Relaxed crystal structures

Ti5AlGe2 (Cmcm), relaxed in r2SCAN:
{"group": "Cmcm", "cell": {"a": 13.208, "b": 7.578, "c": 5.218}, "sites": [["Ti", "8e", 0.3296, 0, 0], ["Ti", "4c", 0, 0.2366, 0.25], ["Ti", "8g", 0.1247, 0.8744, 0.25], ["Al", "4c", 0, 0.6006, 0.25], ["Ge", "8g", 0.3069, 0.6945, 0.25]]}

Ti10Al3Ge3 (P-62m), relaxed in r2SCAN:
{"group": "P-62m", "cell": {"a": 7.617, "c": 5.243}, "sites": [["Ti", "4h", "1/3", "2/3", 0.2461], ["Ti", "3f", 0.2419, 0, 0], ["Ti", "3g", 0.7585, 0, 0.5], ["Ge", "3f", 0.6081, 0, 0], ["Al", "3g", 0.3942, 0, 0.5]]}

Ti3Ge (I-4), relaxed in PBEsol:
{"group": "I-4", "cell": {"a": 10.115, "c": 5.084}, "sites": [["Ti", "8g", 0.0822, 0.1074, 0.2126], ["Ti", "8g", 0.3568, 0.0272, 0.9804], ["Ti", "8g", 0.1851, 0.217, 0.7603], ["Ge", "8g", 0.2904, 0.0361, 0.4749]]}

Ti3Ge (P-62m), relaxed in r2SCAN:
{"group": "P-62m", "cell": {"a": 7.038, "c": 3.139}, "sites": [["Ti", "3f", 0.2338, 0, 0], ["Ti", "3g", 0.5881, 0, 0.5], ["Ge", "2c", "1/3", "2/3", 0]]}
